Relaxed structures from a DFT study of these cases:
- a Ga dangling bond (backed by two As and one O) with added F near the interface of Al2O3 on cation-terminated In0.5Ga0.5As(001)
- a Ga dangling bond (backed by two As and one O) near the interface of Al2O3 on cation-terminated In0.5Ga0.5As(001)

They can include metastable forms and reference structures, such as a clean host or a free molecule. Learned potentials proposed many of the starting structures, and made any amorphous part.

A periodic cell (Al58As48FGa28H2In28O98, charge +1), relaxed in r2SCAN:
263
Lattice="11.849 0 0 0 11.7451 0 0.4268 0.5867 31.418" pbc="T T T"
In 0.483 0.118 0.042
In 6.559 5.634 0.003
Ga 9.133 3.146 0.09
O 7.905 10.611 0.122
Ga 2.69 3.306 0.213
In 11.469 6.631 0.259
In 6.17 0.1 0.431
Ga 9.009 9.295 0.831
Ga 2.941 9.183 0.852
As 4.418 4.745 1.502
As 10.305 4.732 1.644
As 7.695 1.827 1.657
As 7.578 7.478 1.728
As 1.721 1.668 1.808
As 1.584 7.479 1.829
As 10.581 10.791 1.882
As 4.457 10.668 1.972
In 0.114 3.247 3.08
In 5.973 3.291 3.057
Ga 9.062 0.382 3.219
Ga 3.15 6.089 3.169
Ga 8.938 6.093 3.22
In 6.051 9.013 3.221
In 0.121 9.131 3.308
Ga 3.043 0.359 3.379
As 1.743 4.641 4.631
As 7.672 10.558 4.622
As 4.507 1.813 4.695
As 10.391 1.857 4.68
As 7.58 4.649 4.674
As 10.341 7.588 4.672
As 4.365 7.664 4.662
As 1.728 10.561 4.79
In 6.041 0.245 6.111
Ga 3.112 3.224 6.143
Ga 9.017 3.244 6.131
In 0.144 6.135 6.099
In 6.051 6.26 6.05
Ga 9.007 9.101 6.118
In 0.106 0.343 6.158
Ga 3.061 9.085 6.218
As 4.45 4.805 7.518
As 7.698 1.687 7.571
As 10.375 4.701 7.616
As 1.7 7.588 7.646
As 7.643 7.654 7.612
As 4.447 10.554 7.648
As 10.36 10.571 7.596
As 1.742 1.774 7.651
In 6.411 3.596 8.702
Ga 9.036 0.266 9.111
In 11.953 3.22 9.104
Ga 3.094 6.142 9.105
Ga 9.047 6.206 9.076
In 11.896 9.047 9.059
In 6.027 9.076 9.111
Ga 2.944 11.891 9.089
F 4.665 2.788 9.731
As 10.376 1.733 10.584
As 1.709 4.684 10.573
As 7.704 4.769 10.593
As 4.434 7.593 10.58
As 10.371 7.601 10.597
As 1.591 10.488 10.579
As 7.657 10.533 10.553
As 4.101 1.453 10.886
Ga 9.037 3.239 12.025
Ga 2.997 9.031 11.986
Ga 8.966 9.033 12.045
In 11.906 0.237 12.108
In 6.181 0.286 12.082
In 6.018 6.14 12.085
In 11.971 6.14 12.092
Ga 2.874 3.221 12.185
As 4.369 10.56 13.334
As 7.662 1.865 13.529
As 4.397 4.646 13.513
As 10.29 10.479 13.528
As 1.533 1.8 13.614
As 10.363 4.674 13.567
As 7.624 7.597 13.576
As 1.668 7.655 13.573
Ga 3.053 0.286 14.791
Ga 8.993 0.306 14.924
In 5.97 9.174 14.892
Ga 3.051 6.137 14.96
In 5.957 3.21 15.051
Ga 9.002 6.097 15.079
In 11.797 8.994 15.094
In 11.86 3.259 15.21
As 1.599 10.703 16.226
As 7.444 10.786 16.313
As 4.494 1.474 16.351
As 4.5 7.586 16.382
As 7.644 4.563 16.541
As 1.768 4.733 16.514
As 10.345 1.578 16.555
As 10.371 7.447 16.701
Ga 2.904 9.067 17.423
Ga 8.755 9.136 17.504
Ga 3.071 2.923 17.642
In 6.419 6.467 17.807
In 0.437 0.486 18.049
Ga 8.863 2.836 18.038
O 1.525 8.024 18.155
In 6.084 0.403 18.312
In 0.509 6.207 18.343
O 7.377 8.19 18.394
O 1.621 2.138 18.587
O 7.847 1.504 18.94
O 4.349 3.346 18.94
H 9.626 3.742 19.037
O 2.823 10.042 19.092
O 8.757 10.192 19.119
O 3.378 6.036 19.507
O 4.334 0.718 19.6
Al 1.363 9.007 19.596
O 5.742 10.276 19.675
O 0.745 4.633 19.776
Al 4.59 4.853 19.788
O 6.08 5.848 19.791
Al 7.236 9.32 19.772
O 11.508 9.347 19.827
O 11.683 11.771 19.974
Al 1.166 2.964 20.081
Al 10.206 10.659 20.135
Al 4.052 10.804 20.155
O 11.812 6.967 20.47
Al 4.393 2.259 20.585
Al 8.031 1.483 20.763
O 11.478 2.513 20.815
O 6.291 2.213 20.905
O 2.284 8.331 20.946
Al 3.12 6.825 20.998
O 9.595 0.502 21.12
O 2.622 2.939 21.089
O 7.216 8.226 21.198
Al 0.483 5.523 21.263
Al 11.025 8.352 21.336
O 4.774 4.037 21.373
Al 6.223 6.727 21.365
O 9.607 9.55 21.407
O 8.586 3.107 21.505
Al 11.444 0.865 21.652
O 3.217 10.623 21.801
Al 10.315 3.298 21.945
Al 6.731 3.7 21.916
O 7.363 11.93 21.924
O 2.15 5.672 21.995
O 4.574 6.938 21.984
O 4.325 1.202 22.173
O 10.982 4.918 22.24
O 1.276 0.931 22.389
Al 3.095 4.088 22.438
O 6.951 5.449 22.36
O 9.922 7.401 22.468
Al 8.519 8.562 22.498
O 0.361 9.063 22.516
Al 2.18 9.253 22.471
Al 6.005 1.095 22.617
Al 8.999 11.501 22.815
Al 2.896 12.105 22.825
O 10.882 11.448 23.037
O 11.037 2.313 23.239
O 6.538 2.705 23.365
Al 10.302 6.042 23.496
O 1.631 3.754 23.605
O 2.907 8.103 23.634
O 4.187 4.752 23.698
O 8.576 9.971 23.672
Al 1.076 2.065 23.795
Al 3.835 6.563 23.807
O 7.632 7.693 23.831
Al 11.831 10.23 23.817
O 8.853 1.18 23.951
Al 7.289 5.997 24.05
O 1.819 10.339 24.065
O 8.973 5.182 24.239
O 6.189 0.466 24.379
O 2.825 1.29 24.361
O 11.784 6.367 24.436
Al 7.347 1.786 24.612
Al 1.212 5.114 24.729
O 5.317 6.811 24.727
Al 10.339 1.675 24.893
Al 8.202 8.94 25.098
Al 2.43 8.986 25.097
O 12.118 1.454 25.232
Al 5.068 4.637 25.24
O 11.047 9.554 25.235
O 6.826 4.782 25.251
O 2.662 5.944 25.253
O 6.381 9.543 25.39
O 9.501 7.561 25.55
Al 8.564 4.141 25.706
Al 11.433 7.771 25.704
O 10.264 3.355 25.774
Al 6.101 11.221 25.849
Al 3.722 1.455 25.883
Al 5.425 8.157 25.891
O 4.659 3.016 25.965
O 7.853 2.522 26.08
O 1.274 8.315 26.214
O 3.757 8.755 26.215
O 9.775 0.494 26.264
O 1.065 4.303 26.308
O 4.596 11.794 26.542
O 8.617 9.696 26.697
Al 10.311 10.504 26.696
Al 0.766 1.047 26.839
O 4.565 5.351 26.903
Al 2.651 5.102 27.02
O 11.168 6.562 27.047
O 2.422 1.485 27.123
Al 11.445 3.664 27.083
Al 9.404 6.645 27.052
O 6.599 7.468 27.08
O 12.121 11.173 27.059
O 6.972 12.045 27.198
O 8.758 5.031 27.255
Al 8.486 1.264 27.359
Al 2.626 8.092 27.595
Al 4.89 3.656 27.735
O 11.579 2.07 27.869
O 1.948 6.448 27.984
Al 7.654 8.828 28.034
Al 5.628 6.324 28.123
O 3.135 3.805 28.209
O 10.843 9.447 28.207
Al 5.439 12.095 28.348
Al 12.136 6.202 28.443
O 4.193 7.555 28.405
O 6.082 9.709 28.443
O 4.945 2.084 28.469
O 8.853 2.65 28.547
O 6.303 4.604 28.476
O 8.888 7.455 28.465
Al 12.229 10.416 28.618
Al 8.05 4.206 28.717
O 11.772 4.493 28.683
O 1.978 9.52 28.689
Al 3.112 1.947 28.752
O 9.258 12.031 28.804
O 3.737 11.896 29.147
Al 10.558 1.424 29.215
Al 5.215 8.561 29.427
Al 10.016 8.469 29.454
O 8.456 9.486 29.53
O 6.21 7.11 29.742
O 11.455 7.179 29.675
O 11.762 11.777 29.715
Al 3.042 10.468 29.758
Al 8.096 11.148 29.778
O 6.546 12.027 29.822
O 1.755 2.132 29.92
Al 0.665 3.535 30.009
O 8.357 4.745 30.432
O 10.919 2.679 30.57
O 4.199 9.376 30.583
H 4.178 3.266 30.675
O 1.516 4.649 31.062
O 10.498 8.829 31.171
O 2.154 10.777 31.246

A periodic cell (Al58As48FGa28H2In28O98, charge +1), relaxed in r2SCAN:
263
Lattice="11.849 0 0 0 11.7451 0 0.4268 0.5867 31.418" pbc="T T T"
In 0.486 0.124 0.041
In 6.56 5.638 0.003
Ga 9.13 3.141 0.086
O 7.892 10.597 0.129
Ga 2.685 3.318 0.225
In 11.46 6.617 0.265
In 6.153 0.073 0.445
Ga 8.999 9.284 0.84
Ga 2.94 9.185 0.851
As 4.413 4.763 1.501
As 7.69 1.817 1.636
As 10.288 4.725 1.656
As 7.564 7.474 1.744
As 1.711 1.675 1.818
As 1.577 7.486 1.823
As 10.573 10.797 1.869
As 4.452 10.643 2.006
In 5.987 3.297 3.026
In 0.094 3.243 3.099
Ga 9.049 0.377 3.209
Ga 3.145 6.112 3.169
Ga 8.919 6.085 3.236
In 6.034 8.978 3.272
In 0.122 9.148 3.293
Ga 3.037 0.365 3.386
As 1.733 4.666 4.616
As 7.668 10.558 4.622
As 4.548 1.814 4.655
As 10.347 1.857 4.692
As 7.558 4.638 4.692
As 4.368 7.616 4.73
As 10.324 7.617 4.652
As 1.707 10.574 4.799
In 6.062 0.257 6.121
Ga 3.165 3.257 6.061
In 0.125 6.182 6.069
Ga 8.995 9.107 6.127
In 11.903 0.345 6.162
Ga 8.952 3.21 6.162
In 6.02 6.162 6.153
Ga 3.052 9.102 6.218
As 1.821 1.775 7.496
As 4.426 4.709 7.634
As 10.314 4.741 7.582
As 1.677 7.62 7.645
As 7.62 7.653 7.608
As 4.433 10.582 7.638
As 10.329 10.579 7.636
As 7.612 1.734 7.655
In 0.473 3.598 8.717
Ga 3.066 0.32 9.092
In 6.013 3.229 9.097
Ga 3.088 6.195 9.099
Ga 8.992 6.213 9.087
In 5.979 9.062 9.088
In 11.917 9.098 9.096
Ga 8.833 11.894 9.105
F 11.411 1.907 9.727
As 7.611 4.748 10.537
As 1.643 10.605 10.544
As 4.424 1.763 10.571
As 1.726 4.789 10.613
As 4.418 7.611 10.59
As 10.347 7.621 10.59
As 7.538 10.47 10.622
As 10.029 1.427 10.904
Ga 3.039 3.221 11.999
Ga 2.988 9.079 11.969
In 6.019 0.302 12.055
Ga 8.942 3.362 12.071
In 6.026 6.161 12.089
In 11.926 6.185 12.111
Ga 8.94 9.017 12.066
In 11.947 11.869 12.256
As 4.375 10.514 13.382
As 1.641 1.839 13.494
As 7.65 1.8 13.487
As 4.41 4.649 13.492
As 10.374 4.676 13.589
As 7.633 7.579 13.608
As 1.677 7.663 13.566
As 10.279 10.394 13.608
Ga 3.064 0.291 14.766
Ga 8.998 0.29 14.936
Ga 3.061 6.127 14.943
In 5.978 9.151 14.919
In 5.968 3.194 15.024
In 11.933 3.223 15.148
Ga 9.01 6.082 15.107
In 11.823 8.938 15.156
As 1.607 10.713 16.218
As 4.501 1.47 16.342
As 7.45 10.776 16.328
As 4.498 7.567 16.393
As 10.377 1.583 16.523
As 7.641 4.542 16.539
As 1.778 4.727 16.501
As 10.369 7.415 16.745
Ga 2.911 9.071 17.419
Ga 8.762 9.126 17.516
Ga 3.082 2.921 17.636
In 6.421 6.455 17.809
In 0.445 0.483 18.048
Ga 8.884 2.829 18.023
O 1.529 8.024 18.148
In 6.094 0.404 18.311
In 0.53 6.196 18.346
O 7.375 8.182 18.395
O 1.631 2.137 18.583
O 7.868 1.501 18.932
O 4.355 3.344 18.938
H 9.653 3.732 19.02
O 2.826 10.041 19.09
O 8.759 10.183 19.128
O 3.379 6.031 19.509
O 4.342 0.716 19.596
Al 1.368 9.002 19.593
O 5.743 10.271 19.677
O 0.755 4.629 19.779
Al 4.593 4.849 19.79
O 6.084 5.843 19.793
Al 7.235 9.314 19.773
O 11.513 9.342 19.827
O 11.69 11.767 19.971
Al 1.176 2.959 20.08
Al 10.212 10.655 20.137
Al 4.056 10.803 20.153
O 11.827 6.966 20.475
Al 4.401 2.256 20.583
Al 8.042 1.481 20.757
O 11.487 2.509 20.814
O 6.302 2.21 20.896
O 2.293 8.331 20.944
Al 3.126 6.824 20.999
O 9.604 0.499 21.119
O 2.63 2.935 21.089
O 7.222 8.221 21.199
Al 0.493 5.52 21.266
Al 11.033 8.348 21.338
O 4.781 4.032 21.373
Al 6.229 6.723 21.365
O 9.618 9.549 21.413
O 8.595 3.105 21.5
Al 11.451 0.861 21.651
O 3.222 10.623 21.799
Al 10.324 3.294 21.944
Al 6.739 3.696 21.911
O 7.372 11.928 21.92
O 2.159 5.67 21.999
O 4.581 6.935 21.984
O 4.335 1.198 22.17
O 10.99 4.915 22.239
O 1.283 0.929 22.388
Al 3.103 4.084 22.44
O 6.959 5.445 22.358
O 9.928 7.396 22.467
Al 8.526 8.56 22.499
O 0.369 9.061 22.517
Al 2.187 9.253 22.47
Al 6.014 1.089 22.616
Al 9.007 11.497 22.813
Al 2.904 12.106 22.824
O 10.89 11.446 23.036
O 11.043 2.312 23.239
O 6.548 2.7 23.359
Al 10.309 6.038 23.495
O 1.636 3.751 23.605
O 2.913 8.102 23.633
O 4.194 4.75 23.697
O 8.581 9.969 23.672
Al 1.082 2.062 23.795
Al 3.839 6.56 23.806
O 7.637 7.69 23.831
Al 11.838 10.228 23.818
O 8.861 1.176 23.951
Al 7.299 5.992 24.048
O 1.826 10.338 24.065
O 8.98 5.178 24.238
O 6.197 0.463 24.378
O 2.832 1.291 24.359
O 11.79 6.365 24.436
Al 7.355 1.784 24.61
Al 1.218 5.111 24.729
O 5.319 6.808 24.728
Al 10.345 1.674 24.895
Al 8.205 8.939 25.098
Al 2.436 8.985 25.097
O 12.124 1.451 25.232
Al 5.073 4.643 25.241
O 11.053 9.553 25.235
O 6.832 4.781 25.25
O 2.667 5.943 25.252
O 6.385 9.542 25.39
O 9.505 7.561 25.549
Al 8.569 4.139 25.706
Al 11.438 7.77 25.703
O 10.269 3.354 25.774
Al 3.727 1.458 25.883
Al 5.429 8.156 25.89
Al 6.106 11.221 25.852
O 4.663 3.02 25.966
O 7.859 2.52 26.078
O 1.279 8.315 26.213
O 3.762 8.755 26.216
O 9.78 0.494 26.269
O 1.069 4.302 26.309
O 4.601 11.798 26.542
O 8.621 9.695 26.696
Al 10.315 10.502 26.696
Al 0.771 1.046 26.84
O 4.568 5.354 26.905
Al 2.655 5.103 27.02
O 11.172 6.565 27.048
O 2.426 1.488 27.123
Al 11.449 3.664 27.084
Al 9.408 6.646 27.052
O 6.602 7.469 27.079
O 12.127 11.172 27.059
O 6.976 12.046 27.203
O 8.762 5.033 27.254
Al 8.49 1.266 27.363
Al 2.631 8.093 27.596
Al 4.894 3.659 27.737
O 11.583 2.07 27.869
O 1.951 6.449 27.984
Al 7.657 8.829 28.033
Al 5.631 6.327 28.124
O 3.139 3.807 28.211
O 10.846 9.449 28.211
Al 5.442 12.098 28.349
Al 12.14 6.205 28.445
O 4.196 7.557 28.408
O 6.084 9.711 28.44
O 4.948 2.088 28.471
O 8.855 2.654 28.545
O 6.306 4.608 28.477
O 8.891 7.456 28.465
Al 12.234 10.416 28.618
Al 8.052 4.21 28.716
O 11.776 4.495 28.683
O 1.982 9.521 28.69
Al 3.115 1.951 28.753
O 9.257 12.036 28.813
O 3.738 11.9 29.145
Al 10.565 1.423 29.216
Al 5.218 8.565 29.428
Al 10.016 8.47 29.457
O 8.458 9.489 29.527
O 6.215 7.115 29.741
O 11.46 7.181 29.678
O 11.767 11.778 29.714
Al 3.046 10.472 29.758
Al 8.094 11.149 29.783
O 6.541 12.024 29.829
O 1.757 2.137 29.921
Al 0.667 3.538 30.01
O 8.36 4.75 30.431
O 10.922 2.68 30.569
O 4.203 9.382 30.584
H 4.169 3.268 30.689
O 1.51 4.656 31.066
O 10.483 8.813 31.18
O 2.16 10.786 31.246

A periodic cell (Al58As48FGa28H2In28O98, net moment 1 μB), relaxed in r2SCAN:
263
Lattice="11.849 0 0 0 11.7451 0 0.4268 0.5867 31.418" pbc="T T T"
In 6.541 5.626 0.016
In 0.476 0.111 0.059
Ga 9.111 3.134 0.093
O 7.89 10.597 0.126
Ga 2.677 3.309 0.239
In 11.447 6.603 0.262
In 6.144 0.069 0.442
Ga 8.991 9.277 0.841
Ga 2.928 9.171 0.856
As 4.402 4.739 1.513
As 7.66 1.813 1.645
As 10.28 4.712 1.651
As 7.556 7.468 1.739
As 1.699 1.667 1.825
As 1.571 7.455 1.809
As 10.564 10.778 1.881
As 4.443 10.638 1.996
In 0.07 3.224 3.123
In 5.946 3.269 3.081
Ga 9.025 0.367 3.211
Ga 3.122 6.079 3.189
Ga 8.912 6.075 3.237
In 6.023 8.973 3.27
In 0.103 9.096 3.294
Ga 3.031 0.352 3.395
As 1.713 4.633 4.636
As 7.655 10.543 4.622
As 4.48 1.806 4.718
As 10.31 1.84 4.689
As 7.555 4.634 4.682
As 4.358 7.604 4.709
As 10.319 7.573 4.671
As 1.714 10.519 4.759
In 6.06 0.254 6.14
In 11.875 0.268 6.102
In 0.117 6.126 6.126
Ga 8.976 9.073 6.138
Ga 3.052 3.211 6.2
Ga 8.951 3.235 6.195
In 6.008 6.151 6.153
Ga 3.055 9.08 6.23
As 1.641 1.679 7.552
As 4.425 4.716 7.614
As 10.368 4.672 7.632
As 1.677 7.603 7.645
As 7.612 7.626 7.612
As 10.318 10.545 7.605
As 4.444 10.559 7.638
As 7.61 1.743 7.65
Ga 3.055 0.318 9.087
Ga 8.994 0.282 9.109
In 0.195 3.219 9.11
In 5.964 3.214 9.112
Ga 3.038 6.118 9.12
Ga 8.994 6.154 9.081
In 6.021 9.083 9.123
In 11.917 9.089 9.096
F 2.921 3.21 9.157
As 7.622 4.696 10.543
As 1.672 10.565 10.541
As 4.449 1.713 10.609
As 10.378 1.753 10.559
As 1.612 4.795 10.643
As 4.423 7.59 10.573
As 10.333 7.614 10.577
As 7.635 10.547 10.574
Ga 9.007 3.246 12.01
Ga 3.032 3.253 11.963
Ga 3.012 9.061 11.98
Ga 8.965 9.06 12.044
In 6.081 0.3 12.061
In 11.944 0.271 12.073
In 6.053 6.154 12.076
In 11.909 6.218 12.158
As 4.407 10.512 13.373
As 1.667 1.84 13.478
As 7.658 1.828 13.502
As 4.416 4.669 13.487
As 10.324 10.504 13.505
As 10.348 4.664 13.571
As 7.659 7.598 13.583
As 1.681 7.694 13.59
Ga 3.082 0.291 14.75
Ga 9.01 0.315 14.909
Ga 3.066 6.14 14.944
In 5.991 9.144 14.912
In 5.983 3.215 15.007
In 11.941 3.229 15.108
Ga 9.012 6.08 15.092
In 11.81 9.028 15.099
As 1.62 10.733 16.221
As 4.511 1.491 16.328
As 7.467 10.782 16.305
As 4.505 7.576 16.398
As 10.383 1.601 16.513
As 7.644 4.556 16.547
As 1.777 4.726 16.489
As 10.384 7.457 16.694
Ga 2.909 9.076 17.413
Ga 8.765 9.136 17.507
Ga 3.085 2.929 17.629
In 6.425 6.463 17.807
In 0.441 0.503 18.035
Ga 8.888 2.839 18.016
O 1.535 8.023 18.152
In 6.095 0.413 18.285
In 0.508 6.205 18.312
O 7.39 8.184 18.398
O 1.639 2.143 18.587
O 7.867 1.509 18.928
O 4.355 3.348 18.942
H 9.655 3.727 19.032
O 2.828 10.042 19.094
O 8.763 10.19 19.127
O 3.388 6.037 19.511
O 4.348 0.719 19.596
Al 1.37 9.004 19.591
O 5.745 10.271 19.675
O 0.752 4.641 19.767
Al 4.6 4.854 19.787
O 6.09 5.847 19.798
Al 7.239 9.32 19.767
O 11.518 9.352 19.833
O 11.688 11.777 19.965
Al 1.177 2.973 20.072
Al 10.215 10.661 20.13
Al 4.06 10.805 20.147
O 11.817 6.975 20.471
Al 4.4 2.262 20.574
Al 8.041 1.488 20.749
O 11.492 2.518 20.816
O 6.302 2.216 20.897
O 2.29 8.333 20.948
Al 3.126 6.828 20.997
O 9.605 0.507 21.117
O 2.628 2.943 21.088
O 7.222 8.229 21.199
Al 0.49 5.529 21.252
Al 11.033 8.356 21.336
O 4.782 4.038 21.373
Al 6.229 6.73 21.365
O 9.618 9.56 21.415
O 8.594 3.111 21.501
Al 11.454 0.863 21.639
O 3.224 10.629 21.801
Al 10.324 3.299 21.94
Al 6.738 3.702 21.909
O 7.373 11.933 21.915
O 2.155 5.674 21.995
O 4.58 6.942 21.987
O 4.334 1.209 22.168
O 10.989 4.921 22.232
O 1.282 0.934 22.386
Al 3.101 4.089 22.435
O 6.958 5.451 22.36
O 9.925 7.404 22.467
Al 8.524 8.566 22.496
O 0.367 9.064 22.52
Al 2.186 9.259 22.47
Al 6.015 1.098 22.605
Al 9.009 11.5 22.805
Al 2.905 12.115 22.817
O 10.892 11.452 23.034
O 11.042 2.323 23.243
O 6.548 2.706 23.358
Al 10.308 6.041 23.489
O 1.635 3.754 23.604
O 2.91 8.107 23.634
O 4.19 4.756 23.697
O 8.577 9.974 23.671
Al 1.076 2.066 23.792
Al 3.836 6.565 23.804
O 7.634 7.694 23.83
Al 11.835 10.232 23.818
O 8.861 1.176 23.946
Al 7.299 5.997 24.047
O 1.82 10.34 24.07
O 8.979 5.182 24.238
O 6.195 0.465 24.37
O 2.829 1.293 24.356
O 11.785 6.367 24.435
Al 7.355 1.783 24.602
Al 1.213 5.113 24.727
O 5.314 6.813 24.73
Al 10.342 1.676 24.893
Al 8.201 8.943 25.095
Al 2.429 8.986 25.098
O 12.121 1.45 25.23
Al 5.07 4.646 25.24
O 6.829 4.786 25.249
O 11.047 9.555 25.234
O 2.66 5.946 25.252
O 6.379 9.544 25.388
O 9.5 7.564 25.551
Al 8.565 4.14 25.706
Al 11.431 7.771 25.703
O 10.265 3.355 25.776
Al 6.102 11.225 25.845
Al 3.722 1.46 25.881
Al 5.422 8.159 25.893
O 4.659 3.021 25.962
O 7.855 2.521 26.07
O 1.271 8.314 26.213
O 3.755 8.757 26.217
O 9.775 0.495 26.265
O 1.063 4.302 26.306
O 4.597 11.797 26.535
O 8.615 9.698 26.693
Al 10.309 10.504 26.696
Al 0.767 1.044 26.838
O 4.561 5.355 26.902
Al 2.649 5.103 27.018
O 11.166 6.559 27.045
O 2.422 1.487 27.121
Al 11.445 3.661 27.085
Al 9.402 6.646 27.052
O 6.596 7.468 27.079
O 12.123 11.17 27.06
O 6.971 12.047 27.196
O 8.752 5.034 27.253
Al 8.485 1.269 27.361
Al 2.624 8.092 27.597
Al 4.887 3.657 27.734
O 11.575 2.064 27.866
O 1.944 6.448 27.982
Al 7.65 8.831 28.031
Al 5.625 6.326 28.126
O 3.133 3.806 28.207
O 10.841 9.447 28.207
Al 5.438 12.095 28.347
Al 12.133 6.199 28.443
O 4.189 7.554 28.406
O 6.073 9.705 28.434
O 4.941 2.084 28.464
O 8.833 2.655 28.537
O 6.296 4.606 28.473
O 8.884 7.458 28.462
Al 12.23 10.411 28.618
Al 8.041 4.21 28.718
O 11.771 4.489 28.683
O 1.978 9.519 28.688
Al 3.107 1.949 28.756
O 9.257 12.038 28.81
O 3.733 11.896 29.142
Al 10.574 1.409 29.222
Al 5.212 8.56 29.428
Al 10.009 8.469 29.456
O 8.452 9.493 29.519
O 6.207 7.11 29.743
O 11.45 7.178 29.671
O 11.766 11.769 29.716
Al 3.042 10.469 29.761
Al 8.094 11.152 29.784
O 6.539 12.021 29.821
O 1.742 2.126 29.913
Al 0.657 3.53 30.016
O 8.347 4.746 30.43
O 10.91 2.672 30.566
O 4.198 9.377 30.582
H 4.144 3.25 30.687
O 1.506 4.649 31.062
O 10.476 8.81 31.174
O 2.151 10.775 31.245
